Relaxed structures from a DFT study of the etch step (*Si)Ge(OH)3 + HF(g) → *SiH + GeF(OH)3(g) (HF breaking the last Ge-Si back bond) on Si(111), with one H on each top Si atom

They can include metastable forms, forms that only their symmetry keeps from distorting, and reference structures, such as a clean host or a free molecule. Many lattices were held, and may come from another functional. Learned potentials proposed many of the starting structures, and made any amorphous part.

A slab (1 F, 1 Ge, 21 H, 3 O and 54 Si atoms), relaxed in r2SCAN+rVV10 with the first 27 atoms held:
80
Lattice="11.531 0 0 -5.7655 9.9861 0 0 0 27.5" pbc="T T F"
H 1.922 1.11 6
H 5.765 1.11 6
H 9.609 1.11 6
H 0 4.438 6
H 3.844 4.438 6
H 7.687 4.438 6
H -1.922 7.767 6
H 1.922 7.767 6
H 5.766 7.767 6
Si 1.922 1.11 7.496
Si 5.765 1.11 7.496
Si 9.609 1.11 7.496
Si 0 4.438 7.496
Si 3.844 4.438 7.496
Si 7.687 4.438 7.496
Si -1.922 7.767 7.496
Si 1.922 7.767 7.496
Si 5.766 7.767 7.496
Si 0 0 8.28
Si 3.844 0 8.28
Si 7.687 0 8.28
Si -1.922 3.329 8.28
Si 1.922 3.329 8.28
Si 5.766 3.329 8.28
Si -3.844 6.657 8.28
Si 0 6.657 8.28
Si 3.844 6.657 8.28
Si -0.001 0 10.627
Si 7.688 0.001 10.629
Si -1.922 3.328 10.629
Si 1.921 3.328 10.63
Si 5.767 3.328 10.63
Si -3.841 6.659 10.624
Si -0.001 6.659 10.626
Si 3.843 6.659 10.63
Si -1.921 9.984 10.626
Si 0 2.218 11.417
Si 3.845 2.216 11.412
Si 7.688 2.219 11.42
Si -1.922 5.547 11.408
Si 1.92 5.549 11.414
Si 5.769 5.55 11.409
Si -3.843 8.877 11.409
Si 0.002 8.877 11.412
Si 3.844 8.877 11.418
Si 0 2.219 13.769
Si 3.848 2.194 13.764
Si 7.687 2.218 13.773
Si -1.922 5.549 13.755
Si 1.901 5.557 13.768
Si 5.786 5.561 13.759
Si -3.84 8.874 13.756
Si 0.001 8.874 13.76
Si 3.845 8.874 13.77
Si 3.847 4.437 14.449
Si 1.918 1.102 14.529
Si 5.774 1.1 14.54
Si 9.61 1.107 14.529
Si -0.012 4.435 14.534
Si 7.696 4.437 14.532
Si -1.92 7.765 14.522
Si 1.922 7.773 14.537
Si 5.771 7.775 14.536
H 1.926 1.085 16.023
H 5.763 1.089 16.032
H 9.608 1.106 16.024
H -0.037 4.446 16.025
H 7.704 4.455 16.025
H -1.923 7.764 16.017
H 1.906 7.776 16.03
H 5.789 7.774 16.027
Ge 3.87 4.496 16.818
O 5.187 3.543 17.533
O 2.333 3.755 17.483
O 3.969 6.094 17.573
H 3.089 6.378 17.873
H 1.5 4.972 18.015
H 2.545 3.067 18.126
H 5.603 4.046 18.245
F 1.199 5.865 18.226

A slab (1 F, 1 Ge, 21 H, 3 O and 54 Si atoms), relaxed in r2SCAN+rVV10 with the first 27 atoms held:
80
Lattice="11.531 0 0 -5.7655 9.9861 0 0 0 27.5" pbc="T T F"
H 1.922 1.11 6
H 5.765 1.11 6
H 9.609 1.11 6
H 0 4.438 6
H 3.844 4.438 6
H 7.687 4.438 6
H -1.922 7.767 6
H 1.922 7.767 6
H 5.766 7.767 6
Si 1.922 1.11 7.496
Si 5.765 1.11 7.496
Si 9.609 1.11 7.496
Si 0 4.438 7.496
Si 3.844 4.438 7.496
Si 7.687 4.438 7.496
Si -1.922 7.767 7.496
Si 1.922 7.767 7.496
Si 5.766 7.767 7.496
Si 0 0 8.28
Si 3.844 0 8.28
Si 7.687 0 8.28
Si -1.922 3.329 8.28
Si 1.922 3.329 8.28
Si 5.766 3.329 8.28
Si -3.844 6.657 8.28
Si 0 6.657 8.28
Si 3.844 6.657 8.28
Si 0.001 0.003 10.628
Si 3.845 0.002 10.629
Si 7.688 0.001 10.628
Si -1.919 3.327 10.629
Si 1.923 3.327 10.631
Si 5.765 3.326 10.629
Si -3.842 6.658 10.623
Si 0 6.657 10.627
Si 3.843 6.658 10.627
Si 0.003 2.219 11.424
Si 3.845 2.219 11.426
Si 7.689 2.219 11.415
Si -1.923 5.547 11.407
Si 1.922 5.546 11.412
Si 5.769 5.548 11.402
Si -3.843 8.876 11.408
Si 0.002 8.876 11.412
Si 3.845 8.877 11.411
Si 5.774 5.551 13.747
Si 0.005 2.22 13.779
Si 3.845 2.214 13.785
Si 7.69 2.219 13.766
Si -1.922 5.545 13.754
Si 1.916 5.547 13.762
Si -3.841 8.876 13.756
Si 0.001 8.875 13.761
Si 3.846 8.878 13.761
Si 1.923 1.1 14.537
Si 5.773 1.104 14.53
Si 9.612 1.109 14.528
Si -0.006 4.442 14.532
Si 3.851 4.448 14.5
Si 7.689 4.439 14.523
Si -1.921 7.763 14.518
Si 1.925 7.766 14.52
Si 5.769 7.766 14.516
H 1.925 1.057 16.03
H 5.79 1.085 16.024
H 9.605 1.102 16.023
H 7.684 4.448 16.018
H -0.034 4.471 16.023
H 3.885 4.495 15.994
H -1.923 7.764 16.014
H 1.93 7.76 16.018
H 5.766 7.755 16.013
F 1.775 3.312 17.476
H 3.531 5.652 17.739
O 4.478 2.671 18.03
H 4.348 1.72 18.114
Ge 3.092 3.578 18.578
O 3.428 5.287 18.626
O 2.617 3 20.154
H 1.813 3.424 20.473

A slab (1 F, 1 Ge, 21 H, 3 O and 54 Si atoms), relaxed in r2SCAN+rVV10 with the first 27 atoms held:
80
Lattice="11.531 0 0 -5.7655 9.9861 0 0 0 27.5" pbc="T T F"
H 1.922 1.11 6
H 5.765 1.11 6
H 9.609 1.11 6
H 0 4.438 6
H 3.844 4.438 6
H 7.687 4.438 6
H -1.922 7.767 6
H 1.922 7.767 6
H 5.766 7.767 6
Si 1.922 1.11 7.496
Si 5.765 1.11 7.496
Si 9.609 1.11 7.496
Si 0 4.438 7.496
Si 3.844 4.438 7.496
Si 7.687 4.438 7.496
Si -1.922 7.767 7.496
Si 1.922 7.767 7.496
Si 5.766 7.767 7.496
Si 0 0 8.28
Si 3.844 0 8.28
Si 7.687 0 8.28
Si -1.922 3.329 8.28
Si 1.922 3.329 8.28
Si 5.766 3.329 8.28
Si -3.844 6.657 8.28
Si 0 6.657 8.28
Si 3.844 6.657 8.28
Si 7.688 0.002 10.629
Si 1.921 3.329 10.629
Si 5.768 3.329 10.63
Si 9.607 3.329 10.628
Si -3.842 6.66 10.626
Si -0.001 6.659 10.625
Si 3.844 6.658 10.63
Si -1.921 9.983 10.626
Si 5.765 9.984 10.626
Si -0.001 2.217 11.407
Si 3.846 2.216 11.407
Si 7.688 2.219 11.423
Si -1.921 5.549 11.408
Si 1.919 5.55 11.414
Si 5.77 5.55 11.412
Si -3.843 8.878 11.415
Si 0.002 8.877 11.411
Si 3.844 8.876 11.417
Si -0.007 2.22 13.755
Si 3.854 2.198 13.757
Si 7.687 2.221 13.777
Si -1.927 5.552 13.754
Si 1.903 5.558 13.767
Si 5.788 5.559 13.764
Si -3.841 8.869 13.767
Si 0.001 8.876 13.759
Si 3.845 8.873 13.768
Si 3.846 4.437 14.45
Si 1.917 1.11 14.51
Si 5.774 1.099 14.542
Si 9.61 1.106 14.528
Si -0.014 4.434 14.522
Si 7.697 4.438 14.542
Si -1.915 7.766 14.529
Si 1.921 7.775 14.538
Si 5.766 7.772 14.543
H 1.92 1.121 16.013
H 5.757 1.084 16.033
H 9.624 1.109 16.023
H -0.039 4.42 16.014
H 7.716 4.459 16.032
H -1.914 7.761 16.023
H 1.907 7.785 16.03
H 5.776 7.77 16.035
Ge 3.871 4.475 16.821
H 2.07 2.947 17.175
O 5.294 3.587 17.388
O 2.384 3.756 17.596
O 3.915 6.05 17.614
H 3.015 6.347 17.826
H 1.421 4.965 17.882
F 1.087 5.864 17.987
H 5.486 3.792 18.311

A slab (1 F, 1 Ge, 21 H, 3 O and 54 Si atoms), relaxed in r2SCAN+rVV10 with the first 27 atoms held:
80
Lattice="11.531 0 0 -5.7655 9.9861 0 0 0 27.5" pbc="T T F"
H 1.922 1.11 6
H 5.765 1.11 6
H 9.609 1.11 6
H 0 4.438 6
H 3.844 4.438 6
H 7.687 4.438 6
H -1.922 7.767 6
H 1.922 7.767 6
H 5.766 7.767 6
Si 1.922 1.11 7.496
Si 5.765 1.11 7.496
Si 9.609 1.11 7.496
Si 0 4.438 7.496
Si 3.844 4.438 7.496
Si 7.687 4.438 7.496
Si -1.922 7.767 7.496
Si 1.922 7.767 7.496
Si 5.766 7.767 7.496
Si 0 0 8.28
Si 3.844 0 8.28
Si 7.687 0 8.28
Si -1.922 3.329 8.28
Si 1.922 3.329 8.28
Si 5.766 3.329 8.28
Si -3.844 6.657 8.28
Si 0 6.657 8.28
Si 3.844 6.657 8.28
Si 7.688 -0.001 10.627
Si 1.921 3.329 10.629
Si 5.769 3.329 10.631
Si 9.608 3.327 10.628
Si -3.842 6.656 10.627
Si -0.001 6.658 10.625
Si 3.846 6.657 10.63
Si -1.922 9.981 10.625
Si 5.764 9.985 10.627
Si 0 2.217 11.412
Si 3.845 2.214 11.404
Si 7.688 2.216 11.419
Si -1.919 5.547 11.411
Si 1.921 5.55 11.41
Si 5.77 5.548 11.421
Si -3.844 8.875 11.411
Si 0.001 8.876 11.41
Si 3.843 8.875 11.415
Si -0.005 2.221 13.763
Si 3.851 2.197 13.753
Si 7.69 2.217 13.771
Si -1.919 5.547 13.758
Si 1.91 5.558 13.761
Si 5.79 5.556 13.778
Si -3.842 8.863 13.761
Si 0.001 8.87 13.757
Si 3.842 8.873 13.765
Si 1.918 1.101 14.505
Si 5.773 1.098 14.53
Si 9.61 1.103 14.529
Si -0.001 4.437 14.531
Si 3.846 4.431 14.457
Si 7.705 4.432 14.541
Si -1.917 7.763 14.528
Si 1.921 7.771 14.539
Si 5.763 7.775 14.541
H 1.923 1.092 16.007
H 5.757 1.088 16.024
H 9.616 1.105 16.024
H 0.003 4.438 16.024
H 7.742 4.434 16.029
H -1.918 7.764 16.022
H 1.905 7.775 16.03
H 5.776 7.797 16.032
Ge 3.801 4.451 16.831
H 2.256 2.743 17.101
O 5.384 3.802 17.484
O 3.635 6.055 17.544
O 2.546 3.496 17.633
H 6.205 5.084 17.83
H 4.512 6.401 17.779
F 6.497 6 17.933
H 5.213 3.236 18.248

A slab (1 F, 1 Ge, 21 H, 3 O and 54 Si atoms), relaxed in r2SCAN+rVV10 with the first 27 atoms held:
80
Lattice="11.531 0 0 -5.7655 9.9861 0 0 0 27.5" pbc="T T F"
H 1.922 1.11 6
H 5.765 1.11 6
H 9.609 1.11 6
H 0 4.438 6
H 3.844 4.438 6
H 7.687 4.438 6
H -1.922 7.767 6
H 1.922 7.767 6
H 5.766 7.767 6
Si 1.922 1.11 7.496
Si 5.765 1.11 7.496
Si 9.609 1.11 7.496
Si 0 4.438 7.496
Si 3.844 4.438 7.496
Si 7.687 4.438 7.496
Si -1.922 7.767 7.496
Si 1.922 7.767 7.496
Si 5.766 7.767 7.496
Si 0 0 8.28
Si 3.844 0 8.28
Si 7.687 0 8.28
Si -1.922 3.329 8.28
Si 1.922 3.329 8.28
Si 5.766 3.329 8.28
Si -3.844 6.657 8.28
Si 0 6.657 8.28
Si 3.844 6.657 8.28
Si 7.69 0.001 10.629
Si -1.921 3.331 10.628
Si 1.921 3.332 10.629
Si 5.77 3.332 10.629
Si -3.839 6.662 10.626
Si 0.002 6.659 10.628
Si 3.844 6.658 10.63
Si -5.765 9.985 10.626
Si -1.919 9.983 10.625
Si 0.001 2.217 11.408
Si 3.846 2.217 11.4
Si 7.69 2.22 11.416
Si -1.92 5.55 11.411
Si 1.923 5.55 11.424
Si 5.772 5.553 11.411
Si -3.841 8.88 11.415
Si 0.003 8.878 11.413
Si 3.847 8.876 11.416
Si 3.85 2.208 13.748
Si -0.003 2.222 13.756
Si 7.698 2.226 13.768
Si -1.92 5.552 13.759
Si 1.912 5.557 13.781
Si 5.788 5.561 13.761
Si -3.839 8.87 13.766
Si 0.006 8.868 13.763
Si 3.85 8.874 13.766
Si 1.922 1.111 14.511
Si 5.776 1.105 14.51
Si 9.615 1.105 14.527
Si -0.008 4.434 14.529
Si 3.857 4.436 14.47
Si 7.699 4.443 14.538
Si -1.915 7.767 14.534
Si 1.931 7.777 14.544
Si 5.77 7.774 14.545
H 1.933 1.128 16.012
H 5.761 1.099 16.011
H 9.619 1.11 16.022
H -0.04 4.412 16.02
H 7.704 4.447 16.03
H -1.914 7.765 16.027
H 1.916 7.805 16.033
H 5.784 7.777 16.036
Ge 3.932 4.47 16.851
H 5.543 2.826 17.103
H 2.071 3.012 17.216
O 4.019 6.084 17.538
O 5.317 3.641 17.569
O 2.401 3.831 17.604
H 1.467 5.076 17.819
H 3.128 6.4 17.759
F 1.155 5.988 17.862

A slab (1 F, 1 Ge, 21 H, 3 O and 54 Si atoms), relaxed in r2SCAN+rVV10 with the first 27 atoms held:
80
Lattice="11.531 0 0 -5.7655 9.9861 0 0 0 27.5" pbc="T T F"
H 1.922 1.11 6
H 5.765 1.11 6
H 9.609 1.11 6
H 0 4.438 6
H 3.844 4.438 6
H 7.687 4.438 6
H -1.922 7.767 6
H 1.922 7.767 6
H 5.766 7.767 6
Si 1.922 1.11 7.496
Si 5.765 1.11 7.496
Si 9.609 1.11 7.496
Si 0 4.438 7.496
Si 3.844 4.438 7.496
Si 7.687 4.438 7.496
Si -1.922 7.767 7.496
Si 1.922 7.767 7.496
Si 5.766 7.767 7.496
Si 0 0 8.28
Si 3.844 0 8.28
Si 7.687 0 8.28
Si -1.922 3.329 8.28
Si 1.922 3.329 8.28
Si 5.766 3.329 8.28
Si -3.844 6.657 8.28
Si 0 6.657 8.28
Si 3.844 6.657 8.28
Si 7.689 0.002 10.629
Si 1.921 3.329 10.629
Si 5.768 3.328 10.63
Si 9.607 3.328 10.628
Si -3.843 6.659 10.626
Si -0.001 6.659 10.624
Si 3.844 6.658 10.63
Si -1.922 9.983 10.625
Si 5.764 9.984 10.627
Si -0.001 2.218 11.41
Si 3.845 2.215 11.407
Si 7.688 2.219 11.424
Si -1.921 5.549 11.407
Si 1.919 5.549 11.413
Si 5.77 5.549 11.414
Si -3.844 8.877 11.413
Si 0.002 8.877 11.409
Si 3.844 8.875 11.419
Si -0.008 2.222 13.759
Si 3.852 2.199 13.758
Si 7.687 2.22 13.779
Si -1.925 5.55 13.753
Si 1.905 5.557 13.765
Si 5.785 5.555 13.766
Si -3.843 8.866 13.765
Si 0.001 8.876 13.757
Si 3.844 8.872 13.772
Si 1.916 1.107 14.509
Si 5.772 1.099 14.541
Si 9.609 1.105 14.531
Si -0.011 4.438 14.529
Si 3.843 4.436 14.457
Si 7.699 4.438 14.542
Si -1.915 7.764 14.525
Si 1.919 7.772 14.538
Si 5.765 7.769 14.542
H 1.919 1.109 16.012
H 5.753 1.081 16.032
H 9.621 1.106 16.026
H -0.029 4.438 16.022
H 7.722 4.461 16.032
H -1.916 7.762 16.019
H 1.9 7.779 16.03
H 5.779 7.766 16.034
Ge 3.868 4.452 16.828
H 2.185 2.8 17.237
O 5.336 3.614 17.36
O 2.432 3.653 17.613
O 3.842 6.026 17.625
H 2.94 6.241 17.914
H 1.434 4.789 18.071
H 5.522 3.791 18.291
F 1.09 5.664 18.272

A free molecule (1 F, 1 Ge, 3 H and 3 O atoms), relaxed in r2SCAN+rVV10:
8
pbc="F F F"
Ge 0.083 -0.08 0.101
O 1.042 0.834 1.225
H 0.577 1.623 1.523
O 1.238 -1.001 -0.822
H 0.847 -1.795 -1.201
O -0.962 0.999 -0.805
H -1.844 0.626 -0.904
F -0.982 -1.206 0.882
